Relaxed structures from a DFT study of acetone adsorbed on bare β-Mo2N(001)

They can include metastable forms and reference structures, such as a clean host or a free molecule. Learned potentials proposed many of the starting structures, and made any amorphous part.

A slab (C3H6Mo64N32O), relaxed in r2SCAN+rVV10 with the first 48 atoms held:
106
Lattice="12.0144 0 0 0 12.0144 0 0 0 27" pbc="T T F"
Mo 3.004 0 5
Mo 9.011 0 5
Mo 0 3.004 5
Mo 6.007 3.004 5
Mo 3.004 6.007 5
Mo 9.011 6.007 5
Mo 0 9.011 5
Mo 6.007 9.011 5
N 4.505 1.502 5.111
N 10.513 1.502 5.111
N 1.502 4.505 5.111
N 7.509 4.505 5.111
N 4.505 7.509 5.111
N 10.513 7.509 5.111
N 1.502 10.513 5.111
N 7.509 10.513 5.111
Mo 0 0 5.221
Mo 6.007 0 5.221
Mo 3.004 3.004 5.221
Mo 9.011 3.004 5.221
Mo 0 6.007 5.221
Mo 6.007 6.007 5.221
Mo 3.004 9.011 5.221
Mo 9.011 9.011 5.221
Mo 1.502 1.502 6.975
Mo 7.509 1.502 6.975
Mo 4.505 4.505 6.975
Mo 10.513 4.505 6.975
Mo 1.502 7.509 6.975
Mo 7.509 7.509 6.975
Mo 4.505 10.513 6.975
Mo 10.513 10.513 6.975
N 3.004 0 7.085
N 9.011 0 7.085
N 0 3.004 7.085
N 6.007 3.004 7.085
N 3.004 6.007 7.085
N 9.011 6.007 7.085
N 0 9.011 7.085
N 6.007 9.011 7.085
Mo 4.505 1.502 7.196
Mo 10.513 1.502 7.196
Mo 1.502 4.505 7.196
Mo 7.509 4.505 7.196
Mo 4.505 7.509 7.196
Mo 10.513 7.509 7.196
Mo 1.502 10.513 7.196
Mo 7.509 10.513 7.196
N 1.492 1.509 9.082
N 7.507 1.504 9.076
N 4.515 4.515 9.085
N 10.521 4.503 9.079
N 1.508 7.513 9.074
N 7.517 7.507 9.09
Mo 9.004 9.01 9.14
N 4.498 10.523 9.063
N 10.506 10.516 9.066
Mo 12 0.001 9.185
Mo 3.002 3.016 9.181
Mo 9.011 2.997 9.181
Mo 0.019 5.997 9.182
Mo 6.04 6.015 9.212
Mo 3.007 9.036 9.17
Mo 5.991 12.007 9.187
Mo 3.005 0.008 9.292
Mo 9.058 0.044 9.289
Mo 6.009 3.004 9.311
Mo 12.013 3.002 9.312
Mo 2.986 5.989 9.304
Mo 9.008 6.001 9.302
Mo 0.004 9.015 9.296
Mo 6 9.015 9.27
Mo 4.513 1.49 10.975
Mo 10.51 1.501 10.976
Mo 1.506 4.505 10.969
Mo 7.513 4.525 10.983
Mo 4.49 7.505 10.954
Mo 10.528 7.508 10.955
Mo 7.473 10.433 11.003
Mo 1.508 10.508 10.968
Mo 1.536 1.481 11.067
Mo 7.535 1.496 11.062
Mo 4.477 4.461 11.07
Mo 10.484 4.526 11.064
Mo 1.437 7.489 11.059
Mo 7.387 7.61 11.119
Mo 4.578 10.429 11.13
Mo 10.574 10.552 11.056
N 9.104 8.998 11.243
N 6.006 0.035 11.326
N 2.954 9.001 11.299
N 0.022 0.029 11.383
N 2.99 2.992 11.381
N 9.015 3 11.372
N 5.987 5.961 11.358
N 12.012 5.971 11.385
O 6.884 9.12 12.586
H 4.671 7.363 12.984
C 5.543 9.483 12.979
C 4.857 8.279 13.601
H 6.264 11.392 13.735
H 3.884 8.555 14.005
C 5.655 10.551 14.066
H 4.668 10.937 14.335
H 5.483 7.868 14.405
H 6.115 10.126 14.969

A slab (C3H6Mo64N32O), relaxed in r2SCAN+rVV10 with the first 48 atoms held:
106
Lattice="12.0144 0 0 0 12.0144 0 0 0 27" pbc="T T F"
Mo 3.004 0 5
Mo 9.011 0 5
Mo 0 3.004 5
Mo 6.007 3.004 5
Mo 3.004 6.007 5
Mo 9.011 6.007 5
Mo 0 9.011 5
Mo 6.007 9.011 5
N 4.505 1.502 5.111
N 10.513 1.502 5.111
N 1.502 4.505 5.111
N 7.509 4.505 5.111
N 4.505 7.509 5.111
N 10.513 7.509 5.111
N 1.502 10.513 5.111
N 7.509 10.513 5.111
Mo 0 0 5.221
Mo 6.007 0 5.221
Mo 3.004 3.004 5.221
Mo 9.011 3.004 5.221
Mo 0 6.007 5.221
Mo 6.007 6.007 5.221
Mo 3.004 9.011 5.221
Mo 9.011 9.011 5.221
Mo 1.502 1.502 6.975
Mo 7.509 1.502 6.975
Mo 4.505 4.505 6.975
Mo 10.513 4.505 6.975
Mo 1.502 7.509 6.975
Mo 7.509 7.509 6.975
Mo 4.505 10.513 6.975
Mo 10.513 10.513 6.975
N 3.004 0 7.085
N 9.011 0 7.085
N 0 3.004 7.085
N 6.007 3.004 7.085
N 3.004 6.007 7.085
N 9.011 6.007 7.085
N 0 9.011 7.085
N 6.007 9.011 7.085
Mo 4.505 1.502 7.196
Mo 10.513 1.502 7.196
Mo 1.502 4.505 7.196
Mo 7.509 4.505 7.196
Mo 4.505 7.509 7.196
Mo 10.513 7.509 7.196
Mo 1.502 10.513 7.196
Mo 7.509 10.513 7.196
N 1.5 1.51 9.084
N 7.504 1.506 9.07
N 4.503 4.504 9.068
N 10.501 4.518 9.078
N 1.506 7.517 9.075
N 7.514 7.506 9.084
N 4.51 10.507 9.08
N 10.527 10.525 9.082
Mo 0.012 0.032 9.199
Mo 3.005 2.999 9.159
Mo 8.996 3.01 9.183
Mo 0.002 6.022 9.18
Mo 6.006 5.988 9.182
Mo 3.023 9.017 9.195
Mo 9.026 9.005 9.183
Mo 5.998 12.009 9.157
Mo 3.005 0.013 9.267
Mo 9.014 0.004 9.298
Mo 6.042 3.037 9.295
Mo 11.993 3.019 9.287
Mo 3.003 6.009 9.304
Mo 9.005 6.008 9.31
Mo 6.006 9.013 9.293
Mo 11.997 9 9.306
Mo 4.452 1.427 11.003
Mo 10.5 1.505 10.966
Mo 1.508 4.485 10.96
Mo 7.504 4.507 10.974
Mo 4.509 7.52 10.973
Mo 10.517 7.514 10.965
Mo 1.518 10.505 10.981
Mo 7.523 10.508 10.959
Mo 1.531 1.403 11.146
Mo 7.551 1.54 11.057
Mo 10.537 4.49 11.06
Mo 4.537 4.551 11.059
Mo 1.468 7.468 11.06
Mo 7.482 7.538 11.069
Mo 10.434 10.484 11.067
Mo 4.438 10.634 11.102
N 6.101 -0.001 11.274
N 3.023 3.048 11.272
N 3.018 8.96 11.319
N 11.92 11.989 11.327
N 9.02 3.035 11.383
N 6.029 6.02 11.381
N 12.002 5.994 11.377
N 8.998 8.972 11.393
O 3.854 0.09 12.638
C 2.476 0.236 12.839
H 1.843 10.059 12.981
H 1.293 2.123 13.12
C 1.869 11.033 13.525
C 2.096 1.49 13.615
H 2.951 2.155 13.734
H 0.855 11.238 13.867
H 2.498 10.775 14.387
H 1.643 1.259 14.581

A slab (C3H6Mo64N32O), relaxed in r2SCAN+rVV10 with the first 48 atoms held:
106
Lattice="12.0144 0 0 0 12.0144 0 0 0 27" pbc="T T F"
Mo 3.004 0 5
Mo 9.011 0 5
Mo 0 3.004 5
Mo 6.007 3.004 5
Mo 3.004 6.007 5
Mo 9.011 6.007 5
Mo 0 9.011 5
Mo 6.007 9.011 5
N 4.505 1.502 5.111
N 10.513 1.502 5.111
N 1.502 4.505 5.111
N 7.509 4.505 5.111
N 4.505 7.509 5.111
N 10.513 7.509 5.111
N 1.502 10.513 5.111
N 7.509 10.513 5.111
Mo 0 0 5.221
Mo 6.007 0 5.221
Mo 3.004 3.004 5.221
Mo 9.011 3.004 5.221
Mo 0 6.007 5.221
Mo 6.007 6.007 5.221
Mo 3.004 9.011 5.221
Mo 9.011 9.011 5.221
Mo 1.502 1.502 6.975
Mo 7.509 1.502 6.975
Mo 4.505 4.505 6.975
Mo 10.513 4.505 6.975
Mo 1.502 7.509 6.975
Mo 7.509 7.509 6.975
Mo 4.505 10.513 6.975
Mo 10.513 10.513 6.975
N 3.004 0 7.085
N 9.011 0 7.085
N 0 3.004 7.085
N 6.007 3.004 7.085
N 3.004 6.007 7.085
N 9.011 6.007 7.085
N 0 9.011 7.085
N 6.007 9.011 7.085
Mo 4.505 1.502 7.196
Mo 10.513 1.502 7.196
Mo 1.502 4.505 7.196
Mo 7.509 4.505 7.196
Mo 4.505 7.509 7.196
Mo 10.513 7.509 7.196
Mo 1.502 10.513 7.196
Mo 7.509 10.513 7.196
N 1.498 1.501 9.071
N 7.512 1.49 9.08
N 4.504 4.504 9.055
N 10.512 4.508 9.084
N 1.509 7.518 9.088
N 7.503 7.503 9.08
N 4.498 10.513 9.056
N 10.519 10.503 9.081
Mo 6.009 12.005 9.079
Mo 2.995 3.012 9.151
Mo 9.002 2.974 9.196
Mo 0.006 6.016 9.185
Mo 6.003 5.999 9.186
Mo 3.01 9.023 9.194
Mo 9.017 8.994 9.186
Mo 0.008 12.012 9.185
Mo 5.995 2.988 9.312
Mo 12.002 3.002 9.306
Mo 2.998 5.992 9.308
Mo 9.006 6.004 9.309
Mo 0.003 9.013 9.314
Mo 6.016 9.019 9.3
Mo 2.97 11.984 9.293
Mo 9.009 12.009 9.296
Mo 4.564 1.529 11.004
Mo 10.501 1.505 10.965
Mo 1.498 4.5 10.974
Mo 7.524 4.545 10.955
Mo 4.51 7.503 10.97
Mo 10.513 7.506 10.969
Mo 1.493 10.508 10.974
Mo 7.496 10.521 10.951
Mo 1.48 1.486 11.056
Mo 4.486 4.505 11.068
Mo 10.532 4.524 11.069
Mo 1.504 7.483 11.075
Mo 7.525 7.554 11.066
Mo 4.475 10.448 11.051
Mo 10.495 10.529 11.067
Mo 7.49 1.619 11.168
N 6.016 11.975 11.171
N 2.973 3.003 11.299
N 6.013 6.023 11.341
N 9.055 3.047 11.367
N 12.012 6.012 11.381
N 2.982 8.989 11.384
N 9.028 9.019 11.379
N 12.007 12.011 11.378
O 6.753 2.046 12.915
C 5.336 1.913 13.087
H 5.171 4.109 13.119
C 4.844 3.216 13.702
H 5.476 11.845 13.679
H 3.761 3.234 13.822
C 5.059 0.768 14.053
H 3.984 0.638 14.199
H 5.315 3.388 14.68
H 5.519 0.971 15.031

A slab (C3H6Mo64N32O), relaxed in r2SCAN+rVV10 with the first 48 atoms held:
106
Lattice="12.0144 0 0 0 12.0144 0 0 0 27" pbc="T T F"
Mo 3.004 0 5
Mo 9.011 0 5
Mo 0 3.004 5
Mo 6.007 3.004 5
Mo 3.004 6.007 5
Mo 9.011 6.007 5
Mo 0 9.011 5
Mo 6.007 9.011 5
N 4.505 1.502 5.111
N 10.513 1.502 5.111
N 1.502 4.505 5.111
N 7.509 4.505 5.111
N 4.505 7.509 5.111
N 10.513 7.509 5.111
N 1.502 10.513 5.111
N 7.509 10.513 5.111
Mo 0 0 5.221
Mo 6.007 0 5.221
Mo 3.004 3.004 5.221
Mo 9.011 3.004 5.221
Mo 0 6.007 5.221
Mo 6.007 6.007 5.221
Mo 3.004 9.011 5.221
Mo 9.011 9.011 5.221
Mo 1.502 1.502 6.975
Mo 7.509 1.502 6.975
Mo 4.505 4.505 6.975
Mo 10.513 4.505 6.975
Mo 1.502 7.509 6.975
Mo 7.509 7.509 6.975
Mo 4.505 10.513 6.975
Mo 10.513 10.513 6.975
N 3.004 0 7.085
N 9.011 0 7.085
N 0 3.004 7.085
N 6.007 3.004 7.085
N 3.004 6.007 7.085
N 9.011 6.007 7.085
N 0 9.011 7.085
N 6.007 9.011 7.085
Mo 4.505 1.502 7.196
Mo 10.513 1.502 7.196
Mo 1.502 4.505 7.196
Mo 7.509 4.505 7.196
Mo 4.505 7.509 7.196
Mo 10.513 7.509 7.196
Mo 1.502 10.513 7.196
Mo 7.509 10.513 7.196
N 4.505 10.512 9.039
N 1.502 1.498 9.077
N 7.505 1.497 9.083
N 4.504 4.504 9.079
N 10.517 4.511 9.087
N 1.505 7.518 9.073
N 7.509 7.512 9.082
N 10.515 10.514 9.079
Mo 3.002 3.002 9.184
Mo 9.008 3.004 9.187
Mo 0.009 6.018 9.19
Mo 6.013 6.003 9.185
Mo 3.005 9.029 9.152
Mo 9.011 9.01 9.186
Mo 0.006 12.01 9.196
Mo 5.99 11.989 9.186
Mo 3.018 0.002 9.317
Mo 9.011 0.002 9.306
Mo 6.007 3.004 9.306
Mo 12.011 3.001 9.305
Mo 3.01 6.013 9.301
Mo 9.011 6.008 9.309
Mo 6 9.023 9.318
Mo 12.008 9.007 9.303
Mo 4.518 1.52 10.968
Mo 10.516 1.505 10.973
Mo 1.506 4.501 10.968
Mo 7.508 4.51 10.972
Mo 4.502 7.492 10.964
Mo 10.51 7.51 10.967
Mo 1.505 10.51 11.006
Mo 7.529 10.522 10.972
Mo 1.508 1.518 11.063
Mo 7.535 1.532 11.069
Mo 4.501 4.522 11.068
Mo 10.512 4.495 11.073
Mo 1.457 7.453 11.062
Mo 7.496 7.518 11.069
Mo 10.493 10.503 11.068
Mo 4.511 10.563 11.124
N 3.015 8.976 11.248
N 6.049 0.025 11.336
N 11.991 0.013 11.354
N 3.01 3.009 11.366
N 9.015 3.016 11.381
N 6.015 6.003 11.372
N 11.994 5.984 11.385
N 9.006 9 11.376
H 2.042 11.515 13
H 1.689 9.734 13.154
O 4.416 10.535 13.25
C 2.078 10.633 13.692
C 3.493 10.466 14.086
H 1.407 10.804 14.533
C 3.832 10.267 15.523
H 4.91 10.219 15.657
H 3.375 9.342 15.888
H 3.415 11.078 16.127

A slab (C3H6Mo64N32O), relaxed in rev-vdW-DF2 with the first 48 atoms held:
106
Lattice="12.0456 0 0 0 12.0456 0 0 0 27.0702" pbc="T T F"
Mo 3.012 0 5.013
Mo 9.034 0 5.013
Mo 0 3.012 5.013
Mo 6.023 3.012 5.013
Mo 3.012 6.023 5.013
Mo 9.034 6.023 5.013
Mo 0 9.034 5.013
Mo 6.023 9.034 5.013
N 4.517 1.506 5.124
N 10.54 1.506 5.124
N 1.506 4.517 5.124
N 7.529 4.517 5.124
N 4.517 7.529 5.124
N 10.54 7.529 5.124
N 1.506 10.54 5.124
N 7.529 10.54 5.124
Mo 0 0 5.235
Mo 6.023 0 5.235
Mo 3.012 3.012 5.235
Mo 9.034 3.012 5.235
Mo 0 6.023 5.235
Mo 6.023 6.023 5.235
Mo 3.012 9.034 5.235
Mo 9.034 9.034 5.235
Mo 1.506 1.506 6.993
Mo 7.529 1.506 6.993
Mo 4.517 4.517 6.993
Mo 10.54 4.517 6.993
Mo 1.506 7.529 6.993
Mo 7.529 7.529 6.993
Mo 4.517 10.54 6.993
Mo 10.54 10.54 6.993
N 3.012 0 7.103
N 9.034 0 7.103
N 0 3.012 7.103
N 6.023 3.012 7.103
N 3.012 6.023 7.103
N 9.034 6.023 7.103
N 0 9.034 7.103
N 6.023 9.034 7.103
Mo 4.517 1.506 7.215
Mo 10.54 1.506 7.215
Mo 1.506 4.517 7.215
Mo 7.529 4.517 7.215
Mo 4.517 7.529 7.215
Mo 10.54 7.529 7.215
Mo 1.506 10.54 7.215
Mo 7.529 10.54 7.215
N 1.499 1.514 9.106
N 7.526 1.507 9.102
N 4.525 4.524 9.109
N 10.545 4.515 9.104
N 1.51 7.531 9.101
N 7.532 7.527 9.115
N 10.536 10.545 9.095
N 4.509 10.551 9.088
Mo 12.038 0.003 9.206
Mo 3.011 3.022 9.204
Mo 9.033 3.006 9.204
Mo 0.014 6.013 9.204
Mo 6.05 6.028 9.232
Mo 9.026 9.032 9.178
Mo 3.015 9.058 9.196
Mo 6.009 12.037 9.213
Mo 3.012 0.007 9.314
Mo 9.078 0.041 9.307
Mo 6.026 3.013 9.33
Mo 12.044 3.011 9.33
Mo 2.998 6.01 9.322
Mo 9.031 6.02 9.323
Mo 0.002 9.038 9.317
Mo 6.014 9.04 9.29
Mo 4.522 1.497 11.016
Mo 10.536 1.503 11.014
Mo 1.511 4.518 11.008
Mo 7.532 4.535 11.022
Mo 4.504 7.523 10.99
Mo 10.555 7.522 10.998
Mo 1.507 10.538 11.009
Mo 7.491 10.466 11.045
Mo 1.531 1.488 11.099
Mo 7.55 1.506 11.095
Mo 4.493 4.478 11.101
Mo 10.519 4.535 11.097
Mo 1.451 7.511 11.092
Mo 10.591 10.573 11.09
Mo 7.425 7.644 11.152
Mo 4.584 10.456 11.162
N 6.021 0.034 11.35
N 2.964 9.026 11.327
N 9.129 9.026 11.288
N 0.017 0.024 11.399
N 2.999 3.002 11.397
N 9.04 3.01 11.39
N 0.001 5.993 11.402
N 6.011 5.987 11.372
O 6.897 9.152 12.623
H 4.673 7.382 13.02
C 5.551 9.513 13.025
C 4.867 8.303 13.644
H 6.275 11.435 13.78
H 3.889 8.577 14.061
C 5.67 10.583 14.116
H 5.504 7.882 14.447
H 4.677 10.962 14.402
H 6.149 10.152 15.018

A slab (C3H6Mo64N32O), relaxed in vdW-DF2 with the first 48 atoms held:
106
Lattice="12.3616 0 0 0 12.3616 0 0 0 27.7803" pbc="T T F"
Mo 3.091 0 5.144
Mo 9.271 0 5.144
Mo 0 3.091 5.144
Mo 6.181 3.091 5.144
Mo 3.091 6.181 5.144
Mo 9.271 6.181 5.144
Mo 0 9.271 5.144
Mo 6.181 9.271 5.144
N 4.635 1.545 5.259
N 10.817 1.545 5.259
N 1.545 4.635 5.259
N 7.726 4.635 5.259
N 4.635 7.726 5.259
N 10.817 7.726 5.259
N 1.545 10.817 5.259
N 7.726 10.817 5.259
Mo 0 0 5.372
Mo 6.181 0 5.372
Mo 3.091 3.091 5.372
Mo 9.271 3.091 5.372
Mo 0 6.181 5.372
Mo 6.181 6.181 5.372
Mo 3.091 9.271 5.372
Mo 9.271 9.271 5.372
Mo 1.545 1.545 7.177
Mo 7.726 1.545 7.177
Mo 4.635 4.635 7.177
Mo 10.817 4.635 7.177
Mo 1.545 7.726 7.177
Mo 7.726 7.726 7.177
Mo 4.635 10.817 7.177
Mo 10.817 10.817 7.177
N 3.091 0 7.29
N 9.271 0 7.29
N 0 3.091 7.29
N 6.181 3.091 7.29
N 3.091 6.181 7.29
N 9.271 6.181 7.29
N 0 9.271 7.29
N 6.181 9.271 7.29
Mo 4.635 1.545 7.404
Mo 10.817 1.545 7.404
Mo 1.545 4.635 7.404
Mo 7.726 4.635 7.404
Mo 4.635 7.726 7.404
Mo 10.817 7.726 7.404
Mo 1.545 10.817 7.404
Mo 7.726 10.817 7.404
N 4.62 10.833 9.316
N 10.811 10.822 9.341
N 1.536 1.544 9.367
N 7.722 1.545 9.358
N 4.649 4.643 9.368
N 10.827 4.637 9.36
N 1.553 7.729 9.351
N 7.741 7.724 9.383
Mo 3.095 9.298 9.422
Mo 9.266 9.281 9.38
Mo 3.086 3.091 9.45
Mo 9.271 3.093 9.451
Mo 0.023 6.169 9.459
Mo 6.22 6.191 9.505
Mo 6.155 12.344 9.476
Mo 12.348 12.36 9.463
Mo 3.108 0.004 9.615
Mo 9.338 0.062 9.588
Mo 0.002 3.09 9.624
Mo 6.181 3.086 9.62
Mo 3.06 6.145 9.607
Mo 9.256 6.17 9.623
Mo 0.009 9.277 9.6
Mo 6.168 9.281 9.565
Mo 4.646 1.54 11.326
Mo 10.808 1.547 11.323
Mo 1.553 4.63 11.318
Mo 7.733 4.656 11.332
Mo 4.583 7.716 11.275
Mo 10.825 7.744 11.294
Mo 7.719 10.727 11.341
Mo 1.558 10.79 11.314
Mo 1.585 1.521 11.413
Mo 7.767 1.523 11.399
Mo 4.602 4.591 11.412
Mo 10.787 4.662 11.407
Mo 1.45 7.678 11.399
Mo 10.916 10.886 11.396
Mo 7.524 7.798 11.473
N 9.373 9.256 11.514
Mo 4.779 10.742 11.486
N 3.05 9.262 11.585
N 0.041 0.045 11.723
N 6.198 0.052 11.673
N 3.077 3.077 11.71
N 9.275 3.088 11.696
N 6.122 6.115 11.717
N 12.35 6.132 11.723
O 7.065 9.386 12.95
H 4.771 7.807 13.444
C 5.731 9.851 13.442
C 5.014 8.669 14.102
H 6.598 11.739 14.153
H 4.062 8.987 14.531
C 6.001 10.909 14.531
H 5.638 8.227 14.892
H 5.056 11.317 14.9
H 6.537 10.459 15.379
